Relaxed structures: Fd-3m LaNi2(100) on P63/mmc Hf(0001)

5 cells of LaNi2(100) on 15 of Hf(0001), with [031] along [7-5-20]; the film is strained by +1.6% and −2.2% in the plane and +0.5% along its normal. The learned potential PET-MAD placed the film on the substrate, for up to three pairs of terminations. DFT then relaxed up to 6 Å on each side of the interface, with the rest of the substrate held and the rest of the film rigid, and the same atoms of each slab alone.

The interface (75 Hf, 35 La and 70 Ni atoms), relaxed in r2SCAN+rVV10:
180
Lattice="-3.1827 11.0253 0 -11.1395 -2.7563 0 0 0 38.4" pbc="T T F"
Hf -9.552 -1.838 7.144
Hf -11.143 0.919 7.144
Hf -7.96 0.919 7.144
Hf -4.778 0.919 7.144
Hf -1.595 0.919 7.144
Hf -12.734 3.675 7.144
Hf -9.552 3.675 7.144
Hf -6.369 3.675 7.144
Hf -3.186 3.675 7.144
Hf -11.143 6.431 7.144
Hf -7.96 6.431 7.144
Hf -4.778 6.431 7.144
Hf -9.552 9.188 7.144
Hf -6.369 9.188 7.144
Hf -3.186 9.188 7.144
Hf -11.14 -0.92 9.565
Hf -7.957 -0.92 9.565
Hf -4.775 -0.92 9.565
Hf -9.549 1.836 9.565
Hf -6.366 1.836 9.565
Hf -3.183 1.836 9.565
Hf -11.14 4.593 9.565
Hf -7.957 4.593 9.565
Hf -4.775 4.593 9.565
Hf -1.592 4.593 9.565
Hf -12.732 7.349 9.565
Hf -9.549 7.349 9.565
Hf -6.366 7.349 9.565
Hf -3.183 7.349 9.565
Hf -4.775 10.105 9.565
Hf -9.548 -1.837 12.127
Hf -11.14 0.919 12.127
Hf -7.957 0.919 12.127
Hf -4.774 0.919 12.127
Hf -1.591 0.919 12.127
Hf -12.731 3.675 12.127
Hf -9.548 3.675 12.127
Hf -6.366 3.675 12.127
Hf -3.183 3.675 12.127
Hf -11.139 6.431 12.127
Hf -7.957 6.431 12.127
Hf -4.774 6.431 12.127
Hf -9.548 9.188 12.127
Hf -6.366 9.188 12.127
Hf -3.183 9.188 12.127
Hf -9.574 1.83 14.624
Hf -6.383 1.859 14.595
Hf -11.131 4.599 14.597
Hf -7.946 4.585 14.628
Hf -1.589 4.594 14.649
Hf -12.758 7.339 14.64
Hf -6.35 7.346 14.558
Hf -3.177 7.374 14.647
Hf -7.943 -0.963 14.671
Hf -4.825 -0.957 14.657
Hf -11.15 -0.914 14.693
Hf -3.174 1.809 14.679
Hf -4.764 4.571 14.66
Hf -9.526 7.398 14.678
Hf -4.76 10.118 14.658
Hf -4.893 0.902 17.046
Hf -9.544 3.696 17.038
Hf -11.04 6.381 17.018
Hf -4.82 6.455 16.96
Hf -8.005 0.922 17.082
Hf -11.136 0.972 17.075
Hf -6.306 3.591 17.107
Hf -3.138 3.648 17.144
Hf -12.72 3.715 17.127
Hf -7.849 6.396 17.066
Hf -6.37 9.126 17.079
Hf -9.594 -1.886 17.177
Hf -1.622 0.826 17.175
Hf -3.2 9.19 17.21
Hf -9.603 9.053 17.984
Ni -8.755 -0.621 19.137
Ni -5.061 2.493 19.114
Ni -10.898 4.361 19.106
Ni -9.139 6.311 19.145
Ni -7.139 7.708 19.145
Ni -6.71 0.545 19.151
Ni -12.431 2.555 19.249
Ni -4.918 9.385 19.199
Ni -3.254 11.005 19.175
Ni -3.396 4.042 19.549
La -4.123 -0.271 19.923
La -8.046 3.395 19.892
La -4.189 6.636 19.939
La -11.877 7.048 19.854
La -11.782 0.01 19.964
Ni -7.161 -1.197 20.878
Ni -8.822 8.036 20.873
Ni -10.707 2.685 21.018
Ni -7.012 5.969 21.012
Ni -1.641 0.219 21.088
Ni -8.99 0.837 21.075
Ni -3.399 2.187 21.142
Ni -5.304 4.079 21.074
Ni -12.583 4.526 21.062
Ni -3.187 9.236 21.079
La -9.938 -1.807 21.819
La -6.231 1.445 21.819
La -9.769 5.425 21.762
La -5.993 8.534 21.85
La -2.37 4.784 21.973
Ni -10.554 8.085 22.739
Ni -5.424 -1.3 22.751
Ni -3.528 0.335 22.829
Ni -10.818 0.897 22.807
Ni -1.557 2.004 22.828
Ni -8.925 2.603 22.799
Ni -7.079 4.205 22.798
Ni -5.161 5.87 22.802
Ni -12.448 6.41 22.797
Ni -3.254 7.484 22.815
La -8.111 -0.181 23.744
La -4.356 3.091 23.735
La -11.566 3.704 23.728
La -7.863 6.942 23.739
La -3.991 10.273 23.686
Ni -10.918 -0.89 24.619
Ni -5.349 0.486 24.616
Ni -7.098 2.418 24.619
Ni -1.53 3.793 24.616
Ni -8.85 4.345 24.616
Ni -3.279 5.725 24.619
Ni -10.599 6.277 24.619
Ni -5.031 7.652 24.616
Ni -12.351 8.203 24.616
Ni -6.78 9.584 24.619
La -2.565 1.173 25.516
La -9.885 1.724 25.516
La -6.066 5.032 25.516
La -13.386 5.583 25.516
La -9.567 8.891 25.516
Ni -10.978 -2.705 26.444
Ni -9.076 -1.064 26.447
Ni -7.159 0.602 26.444
Ni -5.257 2.243 26.447
Ni -12.577 2.795 26.447
Ni -3.339 3.91 26.444
Ni -10.659 4.461 26.444
Ni -8.758 6.102 26.447
Ni -6.84 7.769 26.444
Ni -4.939 9.41 26.447
La -4.399 -0.564 27.326
La -11.719 -0.013 27.326
La -7.9 3.295 27.326
La -4.081 6.602 27.326
La -11.401 7.154 27.326
Ni -1.657 0.163 28.242
Ni -8.977 0.714 28.242
Ni -5.158 4.021 28.242
Ni -12.478 4.573 28.242
Ni -8.659 7.88 28.242
Ni -7.307 -1.126 28.295
Ni -3.488 2.181 28.295
Ni -10.808 2.733 28.295
Ni -6.989 6.04 28.295
Ni -3.17 9.348 28.295
La -9.971 -1.964 29.236
La -6.151 1.344 29.236
La -2.332 4.652 29.236
La -9.652 5.203 29.236
La -5.833 8.511 29.236
Ni -5.464 -1.297 29.961
Ni -3.527 0.344 29.962
Ni -10.847 0.895 29.962
Ni -1.645 2.011 29.961
Ni -8.965 2.562 29.961
Ni -7.028 4.202 29.962
Ni -5.146 5.87 29.961
Ni -12.466 6.421 29.961
Ni -3.209 7.51 29.962
Ni -10.529 8.061 29.962
La -1.433 -0.078 31.242
La -8.753 0.474 31.242
La -4.934 3.781 31.242
La -12.254 4.332 31.242
La -8.434 7.64 31.242

The strained slab of Fd-3m LaNi2(100) alone (35 La and 70 Ni atoms), relaxed in r2SCAN+rVV10:
105
Lattice="-3.1827 11.0253 0 -11.1395 -2.7563 0 0 0 25.6" pbc="T T F"
Ni -11.041 -2.685 6.933
Ni -9.083 -1.034 6.933
La -4.498 -0.479 6.934
La -11.818 0.072 6.934
Ni -7.222 0.623 6.933
Ni -5.264 2.274 6.933
Ni -12.584 2.825 6.933
La -7.999 3.38 6.934
Ni -3.402 3.93 6.933
Ni -10.723 4.481 6.933
Ni -8.765 6.132 6.933
La -4.179 6.687 6.934
La -11.5 7.239 6.934
Ni -6.903 7.789 6.933
Ni -4.946 9.44 6.933
Ni -7.213 -1.242 8.462
Ni -1.775 0.284 8.462
Ni -9.095 0.835 8.462
Ni -3.394 2.066 8.462
Ni -10.714 2.617 8.462
Ni -5.276 4.143 8.462
Ni -12.596 4.694 8.462
Ni -6.895 5.925 8.462
Ni -8.777 8.002 8.462
Ni -3.075 9.233 8.462
La -10.066 -1.851 9.26
La -6.247 1.456 9.26
La -2.428 4.764 9.26
La -9.748 5.315 9.26
La -5.929 8.623 9.26
Ni -5.437 -1.294 10.211
Ni -3.553 0.337 10.211
Ni -10.874 0.888 10.211
Ni -1.618 2.014 10.211
Ni -8.938 2.565 10.211
Ni -7.054 4.196 10.211
Ni -5.119 5.873 10.211
Ni -12.439 6.424 10.211
Ni -3.235 7.503 10.211
Ni -10.556 8.054 10.211
La -8.151 -0.205 11.152
La -4.332 3.103 11.152
La -11.652 3.654 11.152
La -7.833 6.962 11.152
La -4.013 10.269 11.152
Ni -10.933 -0.894 12.035
Ni -5.365 0.482 12.032
Ni -7.114 2.414 12.035
Ni -1.546 3.79 12.032
Ni -8.866 4.341 12.032
Ni -3.295 5.722 12.035
Ni -10.615 6.273 12.035
Ni -5.047 7.648 12.032
Ni -12.367 8.2 12.032
Ni -6.796 9.58 12.035
La -2.58 1.169 12.932
La -9.9 1.721 12.932
La -6.081 5.028 12.932
La -13.401 5.579 12.932
La -9.582 8.887 12.932
Ni -10.993 -2.709 13.859
Ni -9.092 -1.068 13.862
Ni -7.174 0.599 13.859
Ni -5.272 2.24 13.862
Ni -12.593 2.791 13.862
Ni -3.355 3.906 13.859
Ni -10.675 4.457 13.859
Ni -8.773 6.099 13.862
Ni -6.856 7.765 13.859
Ni -4.954 9.406 13.862
La -4.415 -0.568 14.741
La -11.735 -0.017 14.741
La -7.916 3.291 14.741
La -4.096 6.599 14.741
La -11.417 7.15 14.741
Ni -7.323 -1.13 15.71
Ni -1.672 0.159 15.658
Ni -8.993 0.71 15.658
Ni -3.504 2.178 15.71
Ni -10.824 2.729 15.71
Ni -5.173 4.018 15.658
Ni -12.494 4.569 15.658
Ni -7.005 6.036 15.71
Ni -8.674 7.877 15.658
Ni -3.185 9.344 15.71
La -9.986 -1.967 16.652
La -6.167 1.34 16.652
La -2.348 4.648 16.652
La -9.668 5.199 16.652
La -5.849 8.507 16.652
Ni -5.479 -1.301 17.376
Ni -3.542 0.34 17.377
Ni -10.863 0.891 17.377
Ni -1.66 2.007 17.376
Ni -8.98 2.558 17.376
Ni -7.043 4.199 17.377
Ni -5.161 5.866 17.376
Ni -12.481 6.417 17.376
Ni -3.224 7.506 17.377
Ni -10.544 8.058 17.377
La -1.448 -0.081 18.657
La -8.768 0.47 18.657
La -4.949 3.777 18.657
La -12.269 4.329 18.657
La -8.45 7.636 18.657

The interface (75 Hf, 35 La and 70 Ni atoms), relaxed in r2SCAN+rVV10:
180
Lattice="-3.1827 11.0253 0 -11.1395 -2.7563 0 0 0 38.4" pbc="T T F"
Hf -9.552 -1.838 6.815
Hf -11.143 0.919 6.815
Hf -7.96 0.919 6.815
Hf -4.778 0.919 6.815
Hf -1.595 0.919 6.815
Hf -12.734 3.675 6.815
Hf -9.552 3.675 6.815
Hf -6.369 3.675 6.815
Hf -3.186 3.675 6.815
Hf -11.143 6.431 6.815
Hf -7.96 6.431 6.815
Hf -4.778 6.431 6.815
Hf -9.552 9.188 6.815
Hf -6.369 9.188 6.815
Hf -3.186 9.188 6.815
Hf -11.14 -0.92 9.236
Hf -7.957 -0.92 9.236
Hf -4.775 -0.92 9.236
Hf -9.549 1.836 9.236
Hf -6.366 1.836 9.236
Hf -3.183 1.836 9.236
Hf -11.14 4.593 9.236
Hf -7.957 4.593 9.236
Hf -4.775 4.593 9.236
Hf -1.592 4.593 9.236
Hf -12.732 7.349 9.236
Hf -9.549 7.349 9.236
Hf -6.366 7.349 9.236
Hf -3.183 7.349 9.236
Hf -4.775 10.105 9.236
Hf -9.548 -1.837 11.798
Hf -11.14 0.919 11.798
Hf -7.957 0.919 11.798
Hf -4.774 0.919 11.798
Hf -1.591 0.919 11.798
Hf -12.731 3.675 11.798
Hf -9.548 3.675 11.798
Hf -6.366 3.675 11.798
Hf -3.183 3.675 11.798
Hf -11.139 6.431 11.798
Hf -7.957 6.431 11.798
Hf -4.774 6.431 11.798
Hf -9.548 9.188 11.798
Hf -6.366 9.188 11.798
Hf -3.183 9.188 11.798
Hf -4.77 4.621 14.239
Hf -6.337 7.288 14.214
Hf -12.761 7.351 14.175
Hf -11.235 -0.864 14.264
Hf -7.959 -0.933 14.315
Hf -4.885 -0.902 14.323
Hf -3.204 1.744 14.348
Hf -9.547 1.814 14.264
Hf -6.35 1.831 14.338
Hf -11.148 4.52 14.3
Hf -7.982 4.593 14.286
Hf -1.601 4.669 14.317
Hf -9.543 7.381 14.265
Hf -4.645 10.175 14.389
Hf -3.133 7.406 14.499
Hf -6.336 9.148 16.431
Hf -11.234 6.358 16.537
Hf -9.728 -1.905 16.553
Hf -3.167 3.708 16.634
Hf -6.316 3.779 16.692
Hf -7.98 6.46 16.698
Hf -11.165 0.94 16.763
Hf -8.034 0.861 16.753
Hf -9.472 3.644 16.767
Hf -4.859 6.446 16.772
Hf -4.896 0.818 16.969
Hf -9.786 9.06 16.998
Hf -12.525 3.717 17.402
Hf -3.315 9.074 17.406
Hf -1.686 0.79 17.543
Ni -12.528 7.431 18.504
Ni -3.584 2.154 18.643
Ni -6.675 5.606 18.648
Ni -10.327 2.374 18.679
Ni -6.578 -0.328 18.799
La -6.939 9.178 19.157
La -9.744 -0.755 19.314
La -3.72 5.162 19.34
La -10.096 6.042 19.405
La -6.922 2.491 19.456
Ni -13.009 5.379 19.936
Ni -3.653 10.423 19.874
Ni -2.173 1.014 20.244
Ni -11.51 3.56 20.304
La -1.19 3.621 20.538
Ni -9.326 8.821 20.504
Ni -7.599 6.878 20.59
Ni -9.461 1.7 20.742
La -4.507 7.896 20.662
Ni -7.743 -0.17 20.833
Ni -4.17 2.985 20.769
Ni -5.913 4.952 20.819
La -4.905 0.397 21.24
La -12.039 8.004 21.304
La -8.588 4.277 21.595
Ni -2.134 6.513 22.028
Ni -0.4 0.978 22.054
Ni -11.321 5.339 22.148
Ni -5.47 10.312 22.051
Ni -7.409 8.747 22.191
Ni -9.732 -0.165 22.302
Ni -3.896 4.89 22.265
Ni -9.397 7.03 22.27
Ni -7.706 1.573 22.423
Ni -5.891 3.158 22.422
La -2.974 2.162 23.111
La -10.711 2.505 23.104
La -6.467 6.173 23.148
La -2.905 9.19 23.078
La -6.939 -1.247 23.219
Ni -9.785 -1.974 23.997
Ni -4.133 -0.497 23.997
Ni -11.518 -0.032 23.997
Ni -2.126 4.729 23.982
Ni -3.815 6.696 23.97
Ni -11.23 7.147 24.022
Ni -5.575 8.643 23.974
Ni -5.867 1.378 24.073
Ni -7.722 3.365 24.12
Ni -9.463 5.254 24.06
La -1.399 0.16 24.933
La -8.719 0.712 24.933
La -4.9 4.019 24.933
La -12.22 4.57 24.933
La -8.401 7.878 24.933
Ni -5.997 -0.367 25.846
Ni -4.126 1.246 25.85
Ni -11.446 1.797 25.85
Ni -2.178 2.94 25.846
Ni -9.498 3.492 25.846
Ni -7.627 5.105 25.85
Ni -5.679 6.799 25.846
Ni -12.999 7.35 25.846
Ni -3.808 8.412 25.85
Ni -11.128 8.963 25.85
La -10.636 -0.934 26.797
La -6.817 2.373 26.797
La -2.998 5.681 26.797
La -10.318 6.232 26.797
La -6.499 9.54 26.797
Ni -7.786 -0.324 27.579
Ni -2.332 1.2 27.576
Ni -9.652 1.751 27.576
Ni -3.966 2.984 27.579
Ni -11.287 3.535 27.579
Ni -5.833 5.059 27.576
Ni -13.153 5.61 27.576
Ni -7.467 6.843 27.579
Ni -9.334 8.918 27.576
Ni -3.648 10.15 27.579
Ni -9.63 -0.073 29.164
La -5.07 0.435 29.219
Ni -0.492 0.95 29.169
Ni -7.812 1.501 29.169
Ni -5.81 3.235 29.164
La -1.251 3.743 29.219
La -8.571 4.294 29.219
Ni -3.993 4.809 29.169
Ni -11.313 5.36 29.169
Ni -1.991 6.542 29.164
Ni -9.311 7.094 29.164
La -4.752 7.602 29.219
La -12.072 8.153 29.219
Ni -7.494 8.668 29.169
Ni -5.492 10.401 29.164
Ni -10.638 -0.917 31.096
Ni -6.819 2.39 31.096
Ni -3 5.698 31.096
Ni -10.32 6.249 31.096
Ni -6.501 9.557 31.096
La -1.396 0.149 31.588
La -8.716 0.7 31.588
La -4.897 4.008 31.588
La -12.217 4.559 31.588
La -8.398 7.866 31.588

The strained slab of Fd-3m LaNi2(100) alone (35 La and 70 Ni atoms), relaxed in r2SCAN+rVV10:
105
Lattice="-3.1827 11.0253 0 -11.1395 -2.7563 0 0 0 26.88" pbc="T T F"
La -7.981 -1.266 6.702
Ni -5.954 -0.179 7.53
La -6.598 2.671 7.532
Ni -4.101 1.281 7.571
Ni -9.481 3.476 7.599
Ni -7.626 5.1 7.636
La -10.484 5.949 7.636
Ni -13.049 7.5 7.574
La -6.857 9.405 7.655
La -2.541 5.236 8.27
La -11.298 -0.589 8.385
Ni -9.555 1.563 8.993
Ni -13.071 5.48 9
Ni -7.627 6.978 9.033
Ni -9.265 8.811 9
Ni -3.808 10.225 9.041
Ni -7.883 -0.16 9.077
Ni -2.319 1.017 9.088
Ni -3.982 3.155 9.058
Ni -11.406 3.557 9.057
Ni -5.692 5.016 9.071
La -4.765 7.639 9.564
La -12.02 8.16 9.794
La -5.04 0.566 10.032
La -8.587 4.219 10.013
Ni -9.409 7.02 10.743
Ni -9.692 -0.206 10.787
Ni -0.437 0.939 10.841
Ni -7.772 1.571 10.793
Ni -5.853 3.232 10.793
Ni -3.946 4.944 10.793
Ni -11.271 5.379 10.76
Ni -2.116 6.521 10.769
Ni -7.435 8.732 10.755
Ni -5.575 10.293 10.763
La -10.816 2.315 11.441
La -2.83 2.402 11.511
La -6.961 -1.242 11.748
La -6.617 6.032 11.702
La -2.87 9.214 11.664
Ni -9.74 -1.96 12.586
Ni -4.159 -0.495 12.597
Ni -5.912 1.432 12.615
Ni -7.712 3.319 12.628
Ni -2.177 4.797 12.65
Ni -9.464 5.216 12.598
Ni -3.908 6.692 12.554
Ni -11.2 7.159 12.572
Ni -5.622 8.574 12.557
Ni -11.455 -0.049 12.655
La -1.408 0.154 13.481
La -8.728 0.705 13.481
La -4.909 4.013 13.481
La -12.229 4.564 13.481
La -8.41 7.872 13.481
Ni -6.006 -0.374 14.394
Ni -4.135 1.239 14.397
Ni -11.455 1.79 14.397
Ni -2.186 2.934 14.394
Ni -9.507 3.485 14.394
Ni -7.636 5.098 14.397
Ni -5.687 6.793 14.394
Ni -13.008 7.344 14.394
Ni -3.817 8.406 14.397
Ni -11.137 8.957 14.397
La -10.645 -0.941 15.345
La -6.826 2.367 15.345
La -3.007 5.674 15.345
La -10.327 6.226 15.345
La -6.508 9.533 15.345
Ni -7.794 -0.33 16.127
Ni -2.34 1.194 16.124
Ni -9.661 1.745 16.124
Ni -3.975 2.978 16.127
Ni -11.295 3.529 16.127
Ni -5.841 5.052 16.124
Ni -13.162 5.604 16.124
Ni -7.476 6.837 16.127
Ni -9.342 8.911 16.124
Ni -3.657 10.144 16.127
Ni -9.638 -0.079 17.712
Ni -0.501 0.944 17.717
Ni -7.821 1.495 17.717
Ni -5.819 3.228 17.712
Ni -4.002 4.803 17.717
Ni -11.322 5.354 17.717
Ni -2 6.536 17.712
Ni -9.32 7.087 17.712
Ni -7.503 8.661 17.717
Ni -5.501 10.395 17.712
La -5.079 0.429 17.767
La -1.259 3.736 17.767
La -8.58 4.288 17.767
La -4.761 7.595 17.767
La -12.081 8.146 17.767
Ni -10.647 -0.924 19.644
Ni -6.828 2.384 19.644
Ni -3.009 5.692 19.644
Ni -10.329 6.243 19.644
Ni -6.51 9.55 19.644
La -1.404 0.142 20.136
La -8.725 0.694 20.136
La -4.905 4.001 20.136
La -12.226 4.553 20.136
La -8.406 7.86 20.136

The interface (75 Hf, 35 La and 70 Ni atoms), relaxed in r2SCAN+rVV10:
180
Lattice="-3.1827 11.0253 0 -11.1395 -2.7563 0 0 0 38.4" pbc="T T F"
Hf -9.552 -1.838 7.3
Hf -11.143 0.919 7.3
Hf -7.96 0.919 7.3
Hf -4.778 0.919 7.3
Hf -1.595 0.919 7.3
Hf -12.734 3.675 7.3
Hf -9.552 3.675 7.3
Hf -6.369 3.675 7.3
Hf -3.186 3.675 7.3
Hf -11.143 6.431 7.3
Hf -7.96 6.431 7.3
Hf -4.778 6.431 7.3
Hf -9.552 9.188 7.3
Hf -6.369 9.188 7.3
Hf -3.186 9.188 7.3
Hf -11.14 -0.92 9.721
Hf -7.957 -0.92 9.721
Hf -4.775 -0.92 9.721
Hf -9.549 1.836 9.721
Hf -6.366 1.836 9.721
Hf -3.183 1.836 9.721
Hf -11.14 4.593 9.721
Hf -7.957 4.593 9.721
Hf -4.775 4.593 9.721
Hf -1.592 4.593 9.721
Hf -12.732 7.349 9.721
Hf -9.549 7.349 9.721
Hf -6.366 7.349 9.721
Hf -3.183 7.349 9.721
Hf -4.775 10.105 9.721
Hf -9.548 -1.837 12.284
Hf -11.14 0.919 12.284
Hf -7.957 0.919 12.284
Hf -4.774 0.919 12.284
Hf -1.591 0.919 12.284
Hf -12.731 3.675 12.284
Hf -9.548 3.675 12.284
Hf -6.366 3.675 12.284
Hf -3.183 3.675 12.284
Hf -11.139 6.431 12.284
Hf -7.957 6.431 12.284
Hf -4.774 6.431 12.284
Hf -9.548 9.188 12.284
Hf -6.366 9.188 12.284
Hf -3.183 9.188 12.284
Hf -8.002 -0.892 14.742
Hf -4.798 -0.886 14.762
Hf -9.628 1.86 14.784
Hf -6.35 1.869 14.804
Hf -11.158 4.622 14.75
Hf -7.968 4.61 14.814
Hf -4.797 4.607 14.77
Hf -1.631 4.601 14.803
Hf -9.558 7.334 14.773
Hf -12.745 7.398 14.77
Hf -6.416 7.365 14.796
Hf -3.235 7.391 14.763
Hf -4.811 10.175 14.791
Hf -11.192 -0.881 14.863
Hf -3.186 1.828 14.858
Hf -7.991 0.996 17.142
Hf -9.605 9.204 17.141
Hf -9.563 -1.744 17.246
Hf -12.798 3.74 17.177
Hf -9.541 3.697 17.23
Hf -3.287 3.707 17.241
Hf -4.809 6.42 17.236
Hf -11.21 6.468 17.219
Hf -3.26 9.248 17.177
Hf -4.852 0.877 17.345
Hf -6.36 3.713 17.296
Hf -8.069 6.445 17.302
Hf -6.421 9.224 17.264
Hf -11.274 1.01 17.434
Hf -1.56 0.941 17.511
Ni -9.402 1.871 19.079
Ni -9.922 7.4 19.121
Ni -3.374 7.538 19.059
Ni -8.182 9.097 19.146
Ni -2.275 5.319 19.204
Ni -4.895 9.561 19.233
Ni -10.513 -0.651 19.258
Ni -5.382 2.357 19.311
Ni -4.805 4.899 19.281
La -7.338 -0.048 20.035
La -11.029 4.507 20.09
La -6.601 7.217 20.144
Ni -1.159 0.716 20.163
La -13.333 7.505 20.165
La -2.858 3.013 20.307
La -7.399 3.629 20.594
La -3.957 -0.022 20.87
La -10.952 1.074 21.132
La -3.408 6.947 21.51
La -10.178 7.853 21.68
Ni -0.956 1.054 22.561
Ni -8.185 1.462 22.604
Ni -9.77 3.277 22.637
Ni -4.427 4.736 22.605
Ni -6.339 -0.552 22.72
Ni -11.632 5.303 22.696
Ni -6.025 6.591 22.721
Ni -13.229 7.118 22.743
Ni -7.778 8.642 22.708
Ni -2.551 2.801 22.853
La -5.393 2.174 23.157
La -5.066 9.525 23.169
La -9.318 -1.101 23.255
La -8.579 5.658 23.397
La -12.59 2.63 23.478
Ni -4.502 -0.578 24.393
Ni -11.784 -0.076 24.409
Ni -2.651 0.982 24.411
Ni -9.95 1.548 24.4
Ni -7.955 3.16 24.402
Ni -6.093 4.798 24.413
Ni -13.483 5.384 24.39
Ni -4.188 6.551 24.413
Ni -11.438 7.102 24.41
Ni -9.619 8.692 24.425
La -7.217 0.46 25.292
La -3.398 3.768 25.292
La -10.718 4.319 25.292
La -6.899 7.627 25.292
La -14.219 8.178 25.292
Ni -10 -0.226 26.19
Ni -4.432 1.149 26.187
Ni -11.752 1.701 26.187
Ni -6.181 3.081 26.19
Ni -7.933 5.008 26.187
Ni -2.361 6.389 26.19
Ni -9.682 6.94 26.19
Ni -4.113 8.316 26.187
Ni -11.434 8.867 26.187
Ni -5.862 10.248 26.19
La -1.646 1.838 27.096
La -8.966 2.389 27.096
La -5.147 5.697 27.096
La -12.467 6.248 27.096
La -8.648 9.555 27.096
Ni -10.06 -2 28.01
Ni -8.192 -0.388 28.012
Ni -6.241 1.307 28.01
Ni -4.373 2.92 28.012
Ni -11.693 3.471 28.012
Ni -2.422 4.615 28.01
Ni -9.742 5.166 28.01
Ni -7.874 6.779 28.012
Ni -5.923 8.474 28.01
Ni -4.054 10.086 28.012
La -3.557 0.188 28.943
La -10.877 0.739 28.943
La -7.058 4.047 28.943
La -3.238 7.354 28.943
La -10.559 7.905 28.943
Ni -6.398 -0.435 29.748
Ni -0.707 0.805 29.747
Ni -8.027 1.356 29.747
Ni -2.579 2.872 29.748
Ni -9.899 3.424 29.748
Ni -4.208 4.664 29.747
Ni -11.528 5.215 29.747
Ni -6.08 6.731 29.748
Ni -13.4 7.283 29.748
Ni -7.709 8.523 29.747
La -9.119 -1.183 31.217
La -5.3 2.124 31.217
La -12.62 2.675 31.217
La -8.801 5.983 31.217
La -4.982 9.29 31.217
Ni -4.521 -0.636 31.28
Ni -11.841 -0.084 31.28
Ni -2.581 0.999 31.279
Ni -9.902 1.551 31.279
Ni -8.022 3.223 31.28
Ni -6.082 4.858 31.279
Ni -13.402 5.409 31.279
Ni -4.203 6.531 31.28
Ni -11.523 7.082 31.28
Ni -9.583 8.717 31.279

The strained slab of Fd-3m LaNi2(100) alone (35 La and 70 Ni atoms), relaxed in r2SCAN+rVV10:
105
Lattice="-3.1827 11.0253 0 -11.1395 -2.7563 0 0 0 25.6" pbc="T T F"
La -12.647 3.994 6.441
La -1.123 -0.221 6.612
La -3.934 3.409 6.617
La -6.059 -0.96 7.775
La -6.288 6.508 7.778
La -8.524 3.263 8.054
La -11.739 7.474 8.36
Ni -3.005 5.175 8.46
Ni -10.004 5.514 8.532
Ni -10.448 -1.623 8.595
Ni -8.459 -0.01 8.643
Ni -5.032 3.748 8.642
Ni -11.839 3.946 8.644
La -11.557 0.817 8.687
Ni -6.525 1.71 8.66
Ni -8.452 7.518 8.651
Ni -6.41 9.129 8.666
Ni -4.371 10.63 8.88
La -3.477 7.885 9.331
La -3.779 1.012 9.412
Ni -8.564 1.839 10.348
Ni -2.939 3.385 10.322
Ni -10.12 3.716 10.347
Ni -4.706 5.469 10.327
Ni -6.634 0.017 10.414
Ni -1.093 1.478 10.428
Ni -11.942 5.731 10.424
Ni -6.398 7.236 10.397
Ni -13.65 7.646 10.447
Ni -8.208 9.245 10.394
La -9.284 -0.883 11.043
La -9.125 6.42 10.988
La -6.047 3.038 11.064
La -1.688 5.71 11.139
La -5.446 9.798 11.272
Ni -10.274 1.971 12.114
Ni -1.006 3.171 12.146
Ni -4.885 -0.025 12.158
Ni -3.027 1.602 12.17
Ni -8.449 3.75 12.206
Ni -6.509 5.491 12.206
Ni -4.515 7.068 12.156
Ni -11.816 7.555 12.175
Ni -2.644 8.653 12.163
Ni -9.936 9.23 12.189
La -0.281 0.433 13.063
La -7.602 0.984 13.063
La -3.783 4.292 13.063
La -11.103 4.843 13.063
La -7.284 8.151 13.063
Ni -8.636 -1.634 13.959
Ni -3.064 -0.253 13.962
Ni -10.384 0.298 13.962
Ni -4.816 1.673 13.959
Ni -12.136 2.225 13.959
Ni -6.565 3.605 13.962
Ni -8.317 5.532 13.959
Ni -2.746 6.913 13.962
Ni -10.066 7.464 13.962
Ni -4.498 8.84 13.959
La -5.85 -0.946 14.868
La -2.031 2.362 14.868
La -9.351 2.913 14.868
La -5.532 6.221 14.868
La -12.852 6.772 14.868
Ni -10.445 -1.476 15.782
Ni -8.577 0.136 15.784
Ni -6.626 1.831 15.782
Ni -4.757 3.444 15.784
Ni -12.078 3.995 15.784
Ni -2.806 5.139 15.782
Ni -10.127 5.69 15.782
Ni -8.258 7.303 15.784
Ni -6.307 8.998 15.782
Ni -4.439 10.61 15.784
La -3.941 0.712 16.714
La -11.261 1.263 16.714
La -7.442 4.571 16.714
La -3.623 7.878 16.714
La -10.943 8.43 16.714
Ni -6.782 0.089 17.519
Ni -1.091 1.329 17.519
Ni -8.412 1.88 17.519
Ni -2.963 3.396 17.519
Ni -10.283 3.948 17.519
Ni -4.592 5.188 17.519
Ni -11.912 5.739 17.519
Ni -6.464 7.255 17.519
Ni -13.784 7.807 17.519
Ni -8.093 9.047 17.519
La -9.504 -0.66 18.989
La -5.684 2.648 18.989
La -1.865 5.956 18.989
La -9.185 6.507 18.989
La -5.366 9.815 18.989
Ni -4.905 -0.112 19.052
Ni -2.966 1.523 19.05
Ni -10.286 2.075 19.05
Ni -1.086 3.196 19.052
Ni -8.406 3.747 19.052
Ni -6.467 5.382 19.05
Ni -4.587 7.055 19.052
Ni -11.907 7.606 19.052
Ni -2.647 8.69 19.05
Ni -9.968 9.241 19.05
